Relaxed structures from a DFT study of CH2C(C)CH2 adsorbed on Al-terminated Al3Ta(110)

They can include metastable forms and reference structures, such as a clean host or a free molecule. Learned potentials proposed many of the starting structures, and made any amorphous part.

A slab (Al66C4H4Ta18), relaxed in rev-vdW-DF2 with the first 48 atoms held:
92
Lattice="10.8783 0 0 -2.7196 12.8247 0 0 0 25" pbc="T T F"
Al 1.36 2.138 6
Al 4.079 2.138 6
Al 6.799 2.138 6
Al 9.518 2.138 6
Al -1.36 6.412 6
Al 1.36 6.412 6
Al 4.079 6.412 6
Al 6.799 6.412 6
Al -1.36 10.687 6
Al 1.36 10.687 6
Al 4.079 10.687 6
Al 6.799 10.687 6
Al 0 0 7.36
Ta 2.72 0 7.36
Al 5.439 0 7.36
Ta 8.159 0 7.36
Ta 0 4.275 7.36
Al 2.72 4.275 7.36
Ta 5.439 4.275 7.36
Al 8.159 4.275 7.36
Al 0 8.55 7.36
Ta 2.72 8.55 7.36
Al 5.439 8.55 7.36
Ta 8.159 8.55 7.36
Al 1.36 2.138 8.72
Al 4.079 2.138 8.72
Al 6.799 2.138 8.72
Al 9.518 2.138 8.72
Al -1.36 6.412 8.72
Al 1.36 6.412 8.72
Al 4.079 6.412 8.72
Al 6.799 6.412 8.72
Al -1.36 10.687 8.72
Al 1.36 10.687 8.72
Al 4.079 10.687 8.72
Al 6.799 10.687 8.72
Ta 0 0 10.079
Al 2.72 0 10.079
Ta 5.439 0 10.079
Al 8.159 0 10.079
Al 0 4.275 10.079
Ta 2.72 4.275 10.079
Al 5.439 4.275 10.079
Ta 8.159 4.275 10.079
Ta 0 8.55 10.079
Al 2.72 8.55 10.079
Ta 5.439 8.55 10.079
Al 8.159 8.55 10.079
Al 6.795 2.143 11.401
Al 9.523 2.144 11.402
Al -1.357 6.422 11.421
Al 1.357 6.415 11.421
Al 4.08 6.404 11.417
Al 6.798 6.41 11.418
Al 4.078 10.68 11.385
Al 6.801 10.681 11.385
Al 1.364 2.127 11.463
Al 4.075 2.126 11.464
Al -1.36 10.707 11.458
Al 1.359 10.707 11.457
Ta 2.719 0.029 12.739
Ta -0.002 4.273 12.805
Ta 5.442 4.261 12.801
Ta 2.727 8.555 12.803
Ta 8.151 8.565 12.795
Ta 5.438 12.811 12.756
Al 2.733 12.812 12.893
Al 8.143 12.816 12.893
Al 2.719 4.236 13.007
Al 8.159 4.278 13.008
Al 5.44 8.526 12.985
Al -0.001 8.666 13.119
Al 6.83 2.116 14.043
Al 9.486 2.118 14.044
Al 4.107 10.672 14.006
Al 6.77 10.673 14.005
Al -1.353 6.425 14.053
Al 1.354 6.431 14.06
Al 4.078 6.416 14.063
Al 6.797 6.411 14.055
Al 1.263 2.11 14.182
Al 4.175 2.107 14.183
Al -1.432 10.77 14.235
Al 1.43 10.768 14.236
C 2.718 1.006 14.934
C -0.003 12.596 15.639
C -1.243 11.859 15.983
C 1.235 11.857 15.985
H -2.13 12.506 16.041
H 2.122 12.504 16.046
H -1.145 11.234 16.881
H 1.135 11.232 16.882

A slab (Al66C4H4Ta18), relaxed in rev-vdW-DF2 with the first 48 atoms held:
92
Lattice="10.8783 0 0 -2.7196 12.8247 0 0 0 25" pbc="T T F"
Al 1.36 2.138 6
Al 4.079 2.138 6
Al 6.799 2.138 6
Al 9.518 2.138 6
Al -1.36 6.412 6
Al 1.36 6.412 6
Al 4.079 6.412 6
Al 6.799 6.412 6
Al -1.36 10.687 6
Al 1.36 10.687 6
Al 4.079 10.687 6
Al 6.799 10.687 6
Al 0 0 7.36
Ta 2.72 0 7.36
Al 5.439 0 7.36
Ta 8.159 0 7.36
Ta 0 4.275 7.36
Al 2.72 4.275 7.36
Ta 5.439 4.275 7.36
Al 8.159 4.275 7.36
Al 0 8.55 7.36
Ta 2.72 8.55 7.36
Al 5.439 8.55 7.36
Ta 8.159 8.55 7.36
Al 1.36 2.138 8.72
Al 4.079 2.138 8.72
Al 6.799 2.138 8.72
Al 9.518 2.138 8.72
Al -1.36 6.412 8.72
Al 1.36 6.412 8.72
Al 4.079 6.412 8.72
Al 6.799 6.412 8.72
Al -1.36 10.687 8.72
Al 1.36 10.687 8.72
Al 4.079 10.687 8.72
Al 6.799 10.687 8.72
Ta 0 0 10.079
Al 2.72 0 10.079
Ta 5.439 0 10.079
Al 8.159 0 10.079
Al 0 4.275 10.079
Ta 2.72 4.275 10.079
Al 5.439 4.275 10.079
Ta 8.159 4.275 10.079
Ta 0 8.55 10.079
Al 2.72 8.55 10.079
Ta 5.439 8.55 10.079
Al 8.159 8.55 10.079
Al 4.063 2.147 11.396
Al 6.803 2.132 11.444
Al 9.521 2.126 11.431
Al 1.347 2.154 11.406
Al -1.356 6.412 11.408
Al 1.355 6.427 11.417
Al 4.073 6.412 11.424
Al 6.797 6.391 11.413
Al -1.372 10.687 11.404
Al 4.077 10.68 11.423
Al 6.795 10.69 11.384
Al 1.339 10.685 11.468
Ta 2.619 0.016 12.728
Ta 5.423 4.233 12.821
Ta -0.006 4.293 12.779
Ta 8.173 8.525 12.773
Ta 2.731 8.602 12.818
Al 2.538 12.812 12.81
Al 5.47 8.488 12.942
Ta 5.411 12.788 12.856
Al 10.838 0.022 13.022
Al 2.701 4.303 12.997
Al 8.162 4.271 12.998
Al 0.008 8.584 13.042
Al 1.316 2.141 14.042
Al 3.998 2.155 14.032
Al -1.346 6.41 14.046
Al 6.869 10.639 13.991
Al -1.37 10.71 14.033
Al 9.508 2.177 14.097
Al 1.376 6.443 14.061
Al 4.072 6.425 14.078
Al 6.798 6.392 14.068
Al 6.808 2.091 14.177
Al 4.21 10.524 14.211
Al 1.328 10.73 14.268
C 3.84 12.793 14.353
C 3.411 12.113 15.596
H 1.348 12.723 15.786
C 1.997 11.847 15.912
H 5.435 11.679 16.222
C 4.394 11.354 16.269
H 1.853 11.396 16.903
H 4.108 10.747 17.13
